Relaxed surfaces of CdSn2MnO7 (Cmcm)

Miller indices refer to the conventional cell with roughly a = 9.8 Å, b = 7.2 Å, c = 6.9 Å. A slab's termination, or an adsorbate's site, needn't be the most stable one. Unless it was free, the lattice is the bulk crystal's, which may come from another functional.

A (101) slab (8 Cd, 8 Mn, 56 O and 16 Sn atoms), relaxed in r2SCAN with the first 38 atoms held:
88
Lattice="7.2305 0 0 0 12.1342 0 0 0 25.6888" pbc="T T F"
O 4.982 5.047 10.789
O 5.864 11.114 10.789
O 7.17 1.622 10.892
O 3.675 7.689 10.892
Sn 5.304 0.938 11.36
Cd 0 3.868 11.431
Mn 3.615 3.868 11.431
Sn 5.542 7.005 11.36
Mn 0 9.935 11.431
Cd 3.615 9.935 11.431
Sn 1.688 0.731 11.502
Sn 1.927 6.798 11.502
O 3.555 0.046 11.97
O 0.06 6.113 11.97
O 2.249 2.689 12.073
O 1.367 8.756 12.073
O 4.982 2.842 12.297
O 5.864 8.909 12.297
O 3.189 4.835 12.844
O 0.426 10.902 12.844
O 5.864 0.76 13.392
O 4.982 6.827 13.392
O 1.367 0.913 13.616
O 2.249 6.98 13.616
O 0.06 3.556 13.719
O 3.555 9.623 13.719
Sn 1.927 2.871 14.187
Sn 1.688 8.939 14.187
Sn 5.542 2.664 14.329
Cd 0 5.801 14.258
Mn 3.615 5.801 14.258
Sn 5.304 8.731 14.329
Mn 0 11.869 14.258
Cd 3.615 11.869 14.258
O 3.675 1.98 14.797
O 7.17 8.047 14.797
O 4.982 4.622 14.9
O 5.864 10.69 14.9
O 3.197 0.338 7.418
O 5.017 2.935 7.658
O 2.047 3.016 7.886
O 5.873 9.23 7.922
O 3.507 5.674 8.013
O 0.003 11.924 8.055
O 1.352 9.26 8.153
Cd 7.155 1.99 8.382
Mn 3.508 1.872 8.46
Sn 1.92 11.258 8.542
Cd 3.714 7.95 8.551
Mn 7.212 8.155 8.611
Sn 5.144 4.688 8.731
Sn 1.795 4.861 8.685
Sn 5.507 11.067 8.717
O 5.797 6.752 8.935
O 7.122 4.186 9.07
O 3.677 10.241 9.127
O 1.334 6.861 9.205
O 4.929 0.845 9.317
O 2.217 0.994 9.551
O 3.896 3.135 9.816
O 6.799 8.556 10.251
O 1.346 10.962 10.568
O 2.2 4.911 10.669
O 1.415 10.825 15.02
O 2.269 4.774 15.121
O 4.047 7.18 15.438
O 6.95 0.466 15.873
O 1.398 2.608 16.137
O 5.916 2.757 16.371
O 2.281 8.875 16.483
O 7.169 5.495 16.562
O 3.724 11.55 16.619
O 5.049 8.984 16.754
Sn 5.339 4.669 16.971
Sn 1.821 10.875 17.004
Sn 5.702 11.048 16.958
Sn 1.695 4.479 17.147
Mn 3.633 7.581 17.078
Cd 7.132 7.786 17.138
Mn 0.107 1.73 17.229
Cd 3.69 1.612 17.307
O 2.264 6.476 17.536
O 3.613 3.812 17.633
O 0.109 10.062 17.676
O 1.569 0.586 17.802
O 4.973 6.506 17.767
O 5.829 0.667 18.031
O 0.418 3.264 18.271

A (101) slab (8 Cd, 8 Mn, 56 O and 16 Sn atoms, net moment 2 μB), relaxed in r2SCAN with the first 36 atoms held:
88
Lattice="7.2305 0 0 0 12.1342 0 0 0 25.1411" pbc="T T F"
Sn 1.688 0.672 10.812
Sn 1.927 6.739 10.812
Mn 0 3.602 10.883
Cd 3.615 3.602 10.883
Cd 0 9.669 10.883
Mn 3.615 9.669 10.883
Sn 5.304 0.465 10.954
Sn 5.542 6.532 10.954
O 3.675 5.847 11.422
O 7.17 11.915 11.422
O 5.864 2.423 11.525
O 4.982 8.49 11.525
O 1.367 2.576 11.749
O 2.249 8.643 11.749
O 6.805 4.569 12.297
O 4.041 10.636 12.297
O 2.249 0.495 12.844
O 1.367 6.562 12.844
O 4.982 0.648 13.068
O 5.864 6.715 13.068
O 3.675 3.29 13.171
O 7.17 9.357 13.171
Sn 5.542 2.606 13.64
Sn 5.304 8.673 13.64
Mn 0 5.536 13.71
Cd 3.615 5.536 13.71
Cd 0 11.603 13.71
Mn 3.615 11.603 13.71
Sn 1.927 2.399 13.781
Sn 1.688 8.466 13.781
O 0.06 1.714 14.249
O 3.555 7.781 14.249
O 1.367 4.357 14.353
O 2.249 10.424 14.353
O 5.864 4.51 14.576
O 4.982 10.577 14.576
O 2.211 8.81 7.026
O 1.412 2.858 7.349
O 5.176 8.861 7.318
O 7.228 5.531 7.397
O 3.75 11.473 7.466
O 5.927 2.828 7.581
O 1.367 0.336 7.908
Cd 3.46 1.585 7.886
Cd 0.046 7.765 7.874
Mn 3.646 7.816 7.857
Mn 0.088 1.685 8.011
Sn 5.495 4.722 8.092
Sn 5.474 10.682 8.124
O 3.613 4.003 8.239
Sn 1.696 4.675 8.153
Sn 2.07 10.509 8.155
O 5.973 0.485 8.624
O 2.265 6.597 8.623
O 0.117 9.937 8.558
O 4.973 6.635 8.699
O 3.141 8.931 9.348
O 0.518 2.106 9.662
O 5.859 4.613 10.054
O 5.018 10.706 10.087
O 3.565 1.382 10.206
O 1.393 4.707 10.181
O 2.234 10.97 10.194
O 0.053 7.368 10.273
O 3.218 0.701 14.973
O 0.388 6.423 15.17
O 5.027 2.396 15.615
O 5.826 8.389 15.567
O 2.177 2.617 15.943
O 1.318 8.614 15.857
O 3.471 5.162 16.042
O 0.085 11.274 16.059
Sn 1.51 4.637 16.405
Sn 1.975 10.532 16.425
Mn 3.74 1.344 16.629
Cd 0.26 1.396 16.613
Sn 5.269 4.27 16.589
Sn 5.566 10.238 16.611
Cd 3.617 7.358 16.73
Mn 7.111 7.474 16.656
O 4.974 0.127 16.995
O 7.124 3.604 17.117
O 5.674 6.242 17.133
O 3.656 9.593 17.072
O 2.294 0.227 17.282
O 1.338 6.397 17.431
O 3.98 2.7 17.702
O 6.71 8.938 17.754

A (201) slab (6 Cd, 6 Mn, 42 O and 12 Sn atoms, net moment 0.2 μB), relaxed in r2SCAN with the first 27 atoms held:
66
Lattice="7.2305 0 0 -3.6153 8.4857 0 0 0 27.4267" pbc="T T F"
O 4.982 1.488 11.368
O 4.041 3.768 11.38
O -2.249 6.048 11.393
O 2.249 1.706 11.528
Sn 1.927 7.937 11.482
O 0.06 7.447 12.151
Cd 0 5.151 12.391
Mn 3.615 5.151 12.391
O -0.06 2.854 12.631
O 1.367 0.109 13.254
Sn 5.304 2.364 13.301
O 5.864 0.328 13.414
O 2.249 4.253 13.389
O 3.189 6.533 13.402
Sn 1.688 2.216 13.503
O 4.982 4.472 13.549
O 3.555 1.727 14.173
Cd 0 7.916 14.412
Mn 3.615 7.916 14.412
O 0.06 5.619 14.652
O 5.864 2.874 15.276
Sn 1.927 5.13 15.322
O 0.426 0.813 15.423
O 1.367 3.093 15.435
O -2.249 7.018 15.411
Sn -1.688 4.982 15.524
O 2.249 7.237 15.571
O 0.166 7.942 6.996
O 1.254 0.338 7.471
Mn -0.903 8.262 8.108
Cd 3.253 7.817 8.349
O 3.513 5.567 8.561
O 4.982 3.018 9.188
O -1.459 6.967 9.206
O 1.478 7.265 9.441
O 3.132 0.704 9.549
O 2.098 3.24 9.485
Sn 1.761 5.22 9.492
Sn -2.095 4.994 9.615
O -0.126 4.642 10.035
Cd 0.039 2.36 10.304
Mn 3.583 2.366 10.3
O 0.073 0.095 10.584
Sn -1.646 8.119 11.218
O 2.195 5.807 11.364
O 3.686 4.487 16.258
Cd 3.652 2.206 16.445
Mn 0.044 2.153 16.496
O -0.061 8.415 16.587
O 1.407 5.605 17.281
Sn -1.878 7.802 17.276
O -1.292 5.784 17.378
Sn 1.676 7.7 17.538
O 5.689 1.275 17.695
O 1.562 1.325 17.762
O -0.039 3.422 17.905
O 3.616 7.308 18.201
Mn 0.088 5.291 18.579
Cd 3.666 5.157 18.728
O 0.3 7.069 18.97
O 3.65 2.757 19.116
Sn 1.583 2.645 19.297
Sn 5.705 2.661 19.257
O -1.463 4.64 19.64
O 1.559 4.608 19.63
O 0.013 1.957 20.319

A (001) slab (8 Cd, 8 Mn, 56 O and 16 Sn atoms), relaxed in r2SCAN with the first 32 atoms held:
88
Lattice="7.2305 0 0 0 10.0154 0 0 0 28.0812" pbc="T T F"
O 3.189 0 12.328
O 0.06 1.549 12.328
Sn 1.927 2.378 12.328
Sn 5.542 2.629 12.328
O 3.675 3.459 12.328
O 6.805 5.008 12.328
O 3.675 6.557 12.328
Sn 5.542 7.386 12.328
Sn 1.927 7.637 12.328
O 0.06 8.466 12.328
O 4.982 1.336 13.905
O 1.367 3.672 13.905
O 1.367 6.343 13.905
O 4.982 8.68 13.905
Cd 0 0 14.041
Mn 3.615 0 14.041
Mn 0 5.008 14.041
Cd 3.615 5.008 14.041
O 2.249 1.336 14.176
O 5.864 3.672 14.176
O 5.864 6.343 14.176
O 2.249 8.68 14.176
O 4.041 0 15.753
O 7.17 1.549 15.753
Sn 5.304 2.378 15.753
Sn 1.688 2.629 15.753
O 3.555 3.459 15.753
O 0.426 5.008 15.753
O 3.555 6.557 15.753
Sn 1.688 7.386 15.753
Sn 5.304 7.637 15.753
O 7.17 8.466 15.753
O 4.938 1.341 7.135
O 4.938 8.674 7.135
Cd 0.239 0 7.335
Mn 3.617 0 7.327
O 2.158 1.303 7.442
O 2.158 8.713 7.442
O 0.664 5.008 8.766
O 7.135 1.652 8.889
Sn 1.71 2.677 8.942
O 3.57 3.43 8.896
O 3.57 6.586 8.896
Sn 1.71 7.338 8.942
O 7.135 8.363 8.889
O 4.116 0 8.972
Sn 5.177 2.221 8.964
Sn 5.177 7.794 8.964
O 5.869 3.654 10.407
O 5.869 6.361 10.407
O 2.215 1.324 10.501
Mn 0.055 5.008 10.506
Cd 3.764 5.008 10.507
O 2.215 8.692 10.501
Cd 0.057 0 10.62
Mn 3.566 0 10.671
O 4.955 1.305 10.818
O 1.36 3.666 10.768
O 1.36 6.35 10.768
O 4.955 8.71 10.818
O 2.255 1.342 17.313
O 5.891 3.702 17.263
O 5.891 6.313 17.263
O 2.255 8.673 17.313
Mn 0.05 5.008 17.41
Cd 3.558 5.008 17.461
Mn 3.56 0 17.575
Cd 7.082 0 17.574
O 1.4 3.684 17.58
O 1.4 6.331 17.58
O 4.976 1.354 17.674
O 4.976 8.662 17.674
Sn 1.905 2.331 19.139
Sn 5.669 2.787 19.117
O 6.73 5.008 19.109
Sn 5.669 7.229 19.117
Sn 1.905 7.685 19.139
O 0.045 1.578 19.186
O 3.71 3.355 19.192
O 3.71 6.66 19.192
O 0.045 8.437 19.186
O 2.951 0 19.315
O 1.457 3.705 20.639
O 1.457 6.31 20.639
Cd 3.376 5.008 20.746
Mn 7.229 5.008 20.754
O 5.908 3.667 20.946
O 5.908 6.349 20.946

A (101) slab (12 Cd, 12 Mn, 84 O and 24 Sn atoms), relaxed in r2SCAN with the first 46 atoms held:
132
Lattice="7.2305 0 0 0 12.1342 0 0 0 31.3432" pbc="T T F"
O 3.189 4.835 12.844
O 0.426 10.902 12.844
O 5.864 0.76 13.392
O 4.982 6.827 13.392
O 1.367 0.913 13.616
O 2.249 6.98 13.616
O 0.06 3.556 13.719
O 3.555 9.623 13.719
Sn 1.927 2.871 14.187
Sn 1.688 8.939 14.187
Sn 5.542 2.664 14.329
Cd 0 5.801 14.258
Mn 3.615 5.801 14.258
Sn 5.304 8.731 14.329
Mn 0 11.869 14.258
Cd 3.615 11.869 14.258
O 3.675 1.98 14.797
O 7.17 8.047 14.797
O 4.982 4.622 14.9
O 5.864 10.69 14.9
O 2.249 4.775 15.124
O 1.367 10.843 15.124
O 6.805 0.701 15.672
O 4.041 6.768 15.672
O 1.367 2.694 16.219
O 2.249 8.761 16.219
O 5.864 2.847 16.443
O 4.982 8.914 16.443
O 7.17 5.49 16.546
O 3.675 11.557 16.546
Sn 5.304 4.805 17.014
Sn 5.542 10.872 17.014
Mn 0 1.668 17.085
Cd 3.615 1.668 17.085
Cd 0 7.735 17.085
Mn 3.615 7.735 17.085
Sn 1.688 4.598 17.156
Sn 1.927 10.665 17.156
O 3.555 3.914 17.624
O 0.06 9.981 17.624
O 1.367 0.489 17.727
O 2.249 6.556 17.727
O 5.864 0.642 17.951
O 4.982 6.709 17.951
O 0.426 2.635 18.499
O 3.189 8.702 18.499
O 3.209 0.347 7.43
O 5.021 2.939 7.66
O 2.036 3.018 7.858
O 5.862 9.236 7.94
O 3.503 5.687 8.013
O 7.221 11.943 8.045
O 1.33 9.278 8.161
Cd 7.133 2.007 8.355
Mn 3.509 1.894 8.46
Cd 3.708 7.96 8.525
Mn 7.206 8.165 8.615
Sn 1.908 11.284 8.55
Sn 1.806 4.848 8.701
Sn 5.49 11.088 8.705
Sn 5.133 4.702 8.754
O 5.795 6.763 8.935
O 7.115 4.191 9.072
O 3.66 10.255 9.097
O 1.33 6.871 9.2
O 4.924 0.86 9.351
O 2.206 1.025 9.555
O 3.854 3.218 9.767
O 6.818 8.53 10.28
O 1.343 10.976 10.571
O 2.177 4.933 10.684
O 4.993 5.095 10.836
O 3.662 7.694 10.842
O 5.874 11.046 10.761
O 7.155 1.625 10.922
Sn 5.558 7.049 11.313
Sn 5.331 0.889 11.391
Mn 3.596 3.877 11.434
Cd 7.148 3.862 11.413
Cd 3.562 9.942 11.39
Sn 1.681 0.762 11.504
Sn 1.888 6.853 11.45
Mn 0.003 9.918 11.456
O 0.053 6.14 11.947
O 3.554 0.027 11.982
O 2.27 2.694 12.084
O 1.405 8.787 12.082
O 4.961 2.819 12.217
O 5.86 8.956 12.345
O 4.986 10.648 18.998
O 5.885 4.65 19.126
O 1.346 4.776 19.259
O 2.211 10.816 19.261
O 3.562 1.329 19.396
O 0.061 7.442 19.361
Sn 1.934 6.707 19.839
Sn 1.728 0.617 19.893
Mn 0.019 3.593 19.91
Cd 3.697 3.607 19.93
Mn 3.612 9.686 19.887
Sn 5.288 0.421 20.03
Sn 5.515 6.581 19.952
Cd 0.054 9.662 19.953
O 3.691 5.845 20.422
O 5.853 2.374 20.507
O 7.183 11.91 20.502
O 4.972 8.557 20.582
O 1.439 2.537 20.659
O 2.272 8.627 20.773
O 4.028 11.074 21.064
O 6.992 4.251 21.576
O 1.409 6.444 21.789
O 5.921 6.609 21.993
O 2.285 0.599 22.143
O 7.185 9.349 22.246
O 3.73 3.278 22.271
O 5.05 0.706 22.408
Sn 1.809 2.622 22.642
Sn 5.713 2.767 22.589
Sn 5.356 8.515 22.638
Mn 3.64 11.439 22.728
Sn 1.707 8.32 22.793
Cd 7.138 11.643 22.818
Mn 0.106 5.576 22.883
Cd 3.713 5.462 22.988
O 2.286 10.326 23.182
O 0.112 1.783 23.33
O 3.624 7.661 23.298
O 4.984 10.367 23.403
O 1.579 4.452 23.485
O 5.825 4.53 23.683
O 0.406 7.122 23.913
